Relaxed surfaces of Pd3Nb (P63/mmc)

Miller indices refer to the conventional cell with roughly a = 5.5 Å, c = 4.6 Å. A slab's termination, or an adsorbate's site, needn't be the most stable one. Unless it was free, the lattice is the bulk crystal's, which may come from another functional.

A (0001) slab (6 Nb and 18 Pd atoms), relaxed in r2SCAN:
24
Lattice="5.5111 0 0 -2.7555 4.7727 0 0 0 26.4128" pbc="T T F"
Pd 1.398 0.807 7.416
Pd 4.113 0.807 7.416
Pd 2.756 3.159 7.416
Nb 0 3.182 7.579
Nb 2.756 1.591 9.637
Pd 0 1.601 9.737
Pd -1.369 3.972 9.737
Pd 1.369 3.972 9.737
Pd 1.393 0.804 12.042
Pd 4.118 0.804 12.042
Pd 2.756 3.165 12.042
Nb 0 3.182 12.059
Pd 0 1.608 14.371
Nb 2.756 1.591 14.354
Pd -1.363 3.969 14.371
Pd 1.363 3.969 14.371
Pd 1.386 0.8 16.676
Pd 4.125 0.8 16.676
Pd 2.756 3.172 16.676
Nb 0 3.182 16.776
Nb 2.756 1.591 18.834
Pd 0 1.614 18.996
Pd -1.358 3.966 18.996
Pd 1.358 3.966 18.996

A (10-10) slab (6 Nb and 18 Pd atoms), relaxed in r2SCAN:
24
Lattice="4.6531 0 0 0 5.5111 0 0 0 27.4942" pbc="T T F"
Pd 3.49 1.393 7.416
Pd 3.49 4.118 7.416
Pd 1.163 0 8.122
Nb 1.163 2.756 8.264
Nb 3.49 0 9.641
Pd 3.49 2.756 9.812
Pd 1.163 1.363 10.549
Pd 1.163 4.148 10.549
Pd 3.49 1.36 12.167
Pd 3.49 4.151 12.167
Nb 1.163 0 12.998
Pd 1.163 2.756 12.954
Pd 3.49 0 14.54
Nb 3.49 2.756 14.497
Pd 1.163 1.396 15.328
Pd 1.163 4.115 15.328
Pd 3.49 1.392 16.945
Pd 3.49 4.119 16.945
Pd 1.163 0 17.683
Nb 1.163 2.756 17.854
Nb 3.49 0 19.231
Pd 3.49 2.756 19.372
Pd 1.163 1.362 20.079
Pd 1.163 4.149 20.079

A (20-21) slab (10 Nb and 30 Pd atoms), relaxed in r2SCAN:
40
Lattice="5.5111 0 0 2.7555 10.4587 0 0 0 23.6391" pbc="T T F"
Pd 5.511 4.441 7.416
Pd 4.13 9.822 7.418
Pd 6.892 9.822 7.418
Nb 2.756 4.559 7.604
Pd 2.756 1.853 7.734
Pd 4.137 6.913 7.711
Pd 6.885 6.913 7.711
Nb 5.511 1.597 7.883
Nb 2.756 8.648 9.375
Pd 5.511 8.624 9.519
Pd 1.368 3.385 9.552
Pd 4.143 3.385 9.552
Nb 5.511 5.854 9.743
Pd 1.374 0.611 9.905
Pd 4.137 0.611 9.905
Pd 2.756 5.814 9.89
Pd 4.153 7.489 11.604
Pd 6.869 7.489 11.604
Pd 2.756 2.294 11.685
Nb 5.511 2.291 11.668
Pd 1.358 4.716 12.035
Pd 4.153 4.716 12.035
Pd 2.756 9.911 11.954
Nb 5.511 9.915 11.971
Pd 1.381 1.136 13.734
Pd 4.13 1.136 13.734
Pd 2.756 6.392 13.749
Nb 5.511 6.351 13.896
Pd 5.511 3.582 14.12
Pd 4.143 8.82 14.087
Pd 6.879 8.82 14.087
Nb 2.756 3.558 14.264
Nb 2.756 0.15 15.756
Pd 4.137 5.293 15.928
Pd 6.885 5.293 15.928
Pd 2.756 10.352 15.905
Nb 2.756 7.646 16.035
Pd 1.381 2.383 16.221
Pd 4.13 2.383 16.221
Pd 5.511 7.765 16.223

A (30-31) slab (14 Nb and 42 Pd atoms), relaxed in r2SCAN:
56
Lattice="5.5111 0 0 2.7555 14.7527 0 0 0 24.5648" pbc="T T F"
Pd 5.511 0.566 7.444
Pd 1.379 3.042 7.451
Pd 4.132 3.042 7.451
Nb 2.756 0.741 7.643
Pd 4.131 10.34 8.111
Pd 6.891 10.34 8.111
Pd 5.511 12.854 8.094
Nb 2.756 12.605 8.281
Pd 4.126 7.471 8.823
Pd 6.896 7.471 8.823
Pd 5.511 5.003 8.851
Nb 2.756 5.002 8.987
Nb 5.511 2.312 9.6
Pd 4.121 14.605 9.716
Pd 6.901 14.605 9.716
Pd 2.756 2.28 9.765
Nb 2.756 9.414 10.188
Pd 5.511 9.452 10.348
Pd 4.13 11.912 10.414
Pd 6.892 11.912 10.414
Nb 5.511 6.744 10.95
Pd 2.756 6.681 11.127
Pd 1.361 4.232 11.16
Pd 4.15 4.232 11.16
Pd 1.357 1.517 12.001
Pd 4.154 1.517 12.001
Nb 2.756 13.817 11.954
Pd 5.511 13.821 11.967
Pd 4.154 8.604 12.563
Pd 6.868 8.604 12.563
Pd 2.756 11.052 12.598
Nb 5.511 11.056 12.61
Pd 2.756 3.44 13.438
Pd 1.361 5.888 13.405
Pd 4.15 5.888 13.405
Nb 5.511 3.376 13.615
Pd 5.511 0.669 14.217
Pd 4.137 12.962 14.151
Pd 6.885 12.962 14.151
Nb 2.756 0.706 14.377
Pd 2.756 7.84 14.8
Pd 4.146 10.269 14.849
Pd 6.876 10.269 14.849
Nb 5.511 7.808 14.965
Nb 2.756 5.118 15.578
Pd 1.385 2.65 15.741
Pd 4.126 2.65 15.741
Pd 5.511 5.117 15.713
Nb 5.511 12.268 16.284
Pd 2.756 12.02 16.47
Pd 4.136 14.534 16.454
Pd 6.886 14.534 16.454
Nb 2.756 9.38 16.921
Pd 1.379 7.079 17.114
Pd 4.132 7.079 17.114
Pd 5.511 9.554 17.121
